Relaxed structures: Fm-3m SrO(100) on 4H SiC(11-20)

4 cells of SrO(100) on 1 of SiC(11-20), with [001] along [1-100]; the film is strained by +3.4% and −2.3% in the plane and +0.0% along its normal. The learned potential PET-MAD placed the film on the substrate, for up to three pairs of terminations. DFT then relaxed up to 6 Å on each side of the interface, with the rest of the substrate held and the rest of the film rigid, and the same atoms of each slab alone.

The interface (48 C, 28 O, 48 Si and 28 Sr atoms), relaxed in r2SCAN+rVV10:
152
Lattice="5.3243 0 0 0 10.0628 0 0 0 48" pbc="T T F"
C 2.645 1.851 6.673
C 2.679 6.88 6.677
C 0.902 4.351 6.755
C 4.418 9.383 6.756
Si 2.85 0.123 6.915
Si 1.081 2.62 6.942
Si 2.468 5.153 6.918
Si 4.242 7.652 6.944
C 5.302 1.866 8.211
Si 3.545 2.509 8.164
C 3.55 4.388 8.209
Si 5.302 5.022 8.19
C 0.02 6.898 8.211
Si 1.777 7.544 8.165
C 1.769 9.423 8.208
Si 0.018 10.053 8.192
C 2.665 1.886 9.749
C 2.658 6.919 9.748
Si 0.885 2.518 9.779
C 0.871 4.41 9.761
Si 2.649 5.029 9.775
Si 4.438 7.549 9.78
C 4.45 9.441 9.764
Si 2.672 10.06 9.776
C 5.322 1.882 11.3
Si 3.547 2.513 11.293
C 3.547 4.406 11.297
Si 5.322 5.027 11.299
C 0.002 6.913 11.3
Si 1.776 7.545 11.293
C 1.777 9.437 11.297
Si 0.002 10.059 11.3
C 2.662 1.884 12.834
Si 0.887 2.515 12.834
C 0.887 4.407 12.834
Si 2.662 5.03 12.834
C 2.662 6.916 12.834
Si 4.437 7.546 12.834
C 4.437 9.438 12.834
Si 2.662 10.062 12.834
C 0 1.884 14.371
Si 3.549 2.515 14.371
C 3.549 4.407 14.371
Si 0 5.03 14.371
C 0 6.916 14.371
Si 1.775 7.546 14.371
C 1.775 9.438 14.371
Si 0 10.062 14.371
C 2.662 1.884 15.908
Si 0.887 2.515 15.908
C 0.887 4.407 15.908
Si 2.662 5.03 15.908
C 2.662 6.916 15.908
Si 4.437 7.546 15.908
C 4.437 9.438 15.908
Si 2.662 10.062 15.908
C 0 1.884 17.445
Si 3.549 2.515 17.445
C 3.549 4.407 17.445
Si 0 5.03 17.445
C 0 6.916 17.445
Si 1.775 7.546 17.445
C 1.775 9.438 17.445
Si 0 10.062 17.445
Si 2.664 0.006 18.978
C 2.655 1.887 18.994
Si 0.876 2.513 18.994
C 0.882 4.407 18.997
Si 2.661 5.017 18.98
C 2.671 6.907 18.963
Si 4.44 7.547 18.979
C 4.44 9.44 19
C 5.311 1.889 20.524
C 3.54 4.4 20.5
C 0.001 6.921 20.507
Si 1.775 7.552 20.463
C 1.789 9.444 20.501
Si 0.009 0.008 20.554
Si 3.533 2.514 20.553
Si 5.316 5.024 20.552
C 2.699 6.875 22.004
Si 2.682 0.008 22.054
C 2.611 1.878 22.124
Si 0.838 2.506 22.102
C 0.888 4.393 22.124
Si 2.663 4.986 22.059
Si 4.441 7.554 22.062
C 4.438 9.431 22.138
Si 1.597 7.639 23.209
C 5.235 1.855 23.538
C 3.573 4.381 23.494
C 0.015 6.884 23.532
C 1.745 9.367 23.457
Si 3.545 2.572 23.631
Si 5.235 5.064 23.62
Si 0.104 0.064 23.655
O 2.965 2.286 25.329
O 0.342 4.809 25.368
O 5.189 9.839 25.437
Sr 2.779 5.034 25.725
Sr 2.786 9.79 25.694
Sr 0.435 2.394 25.81
Sr 0.068 7.422 25.944
O 2.729 7.399 26.196
O 0.111 2.324 28.468
Sr 2.842 2.331 28.468
O 2.803 4.787 28.469
Sr 0.129 4.855 28.505
O 0.085 7.352 28.546
Sr 2.76 7.374 28.519
Sr 0.108 9.88 28.483
O 2.709 9.939 28.464
Sr 0.111 2.333 31.036
O 2.773 2.333 31.036
O 0.111 4.848 31.036
Sr 2.773 4.848 31.036
Sr 0.111 7.364 31.036
O 2.773 7.364 31.036
O 0.111 9.88 31.036
Sr 2.773 9.88 31.036
O 0.111 2.333 33.611
Sr 2.773 2.333 33.611
Sr 0.111 4.848 33.611
O 2.773 4.848 33.611
O 0.111 7.364 33.611
Sr 2.773 7.364 33.611
Sr 0.111 9.88 33.611
O 2.773 9.88 33.611
Sr 0.111 2.333 36.186
O 2.773 2.333 36.186
O 0.111 4.848 36.186
Sr 2.773 4.848 36.186
Sr 0.111 7.364 36.186
O 2.773 7.364 36.186
O 0.111 9.88 36.186
Sr 2.773 9.88 36.186
O 0.104 2.332 38.761
Sr 2.776 2.332 38.761
Sr 0.114 4.848 38.761
O 2.766 4.847 38.761
O 0.104 7.363 38.761
Sr 2.776 7.364 38.761
Sr 0.114 9.879 38.761
O 2.766 9.879 38.761
O 2.771 2.326 41.236
O 0.109 4.842 41.236
O 2.771 7.358 41.236
O 0.109 9.873 41.236
Sr 0.109 2.33 41.304
Sr 2.771 4.846 41.304
Sr 0.109 7.361 41.304
Sr 2.771 9.877 41.304

The strained slab of Fm-3m SrO(100) alone (28 O and 28 Sr atoms), relaxed in r2SCAN+rVV10:
56
Lattice="5.3243 0 0 0 10.0628 0 0 0 28.8" pbc="T T F"
Sr 0.109 2.329 6.719
Sr 2.771 4.845 6.719
Sr 0.109 7.361 6.719
Sr 2.771 9.876 6.719
O 2.772 2.328 6.778
O 0.11 4.844 6.778
O 2.772 7.359 6.778
O 0.11 9.875 6.778
O 0.109 2.33 9.234
O 2.771 4.845 9.234
O 0.109 7.361 9.234
O 2.771 9.877 9.234
Sr 2.772 2.33 9.26
Sr 0.109 4.846 9.26
Sr 2.772 7.361 9.26
Sr 0.109 9.877 9.26
Sr 0.11 2.331 11.825
O 2.772 2.331 11.825
O 0.11 4.846 11.825
Sr 2.772 4.846 11.825
Sr 0.11 7.362 11.825
O 2.772 7.362 11.825
O 0.11 9.878 11.825
Sr 2.772 9.878 11.825
O 0.11 2.331 14.4
Sr 2.772 2.331 14.4
Sr 0.11 4.846 14.4
O 2.772 4.846 14.4
O 0.11 7.362 14.4
Sr 2.772 7.362 14.4
Sr 0.11 9.878 14.4
O 2.772 9.878 14.4
Sr 0.11 2.331 16.975
O 2.772 2.331 16.975
O 0.11 4.846 16.975
Sr 2.772 4.846 16.975
Sr 0.11 7.362 16.975
O 2.772 7.362 16.975
O 0.11 9.878 16.975
Sr 2.772 9.878 16.975
O 0.104 2.329 19.551
Sr 2.776 2.33 19.55
Sr 0.114 4.846 19.55
O 2.766 4.845 19.551
O 0.104 7.361 19.551
Sr 2.776 7.362 19.55
Sr 0.114 9.877 19.55
O 2.766 9.877 19.551
O 2.771 2.324 22.026
O 0.109 4.84 22.026
O 2.771 7.356 22.026
O 0.109 9.871 22.026
Sr 0.108 2.328 22.093
Sr 2.77 4.843 22.093
Sr 0.108 7.359 22.093
Sr 2.77 9.875 22.093
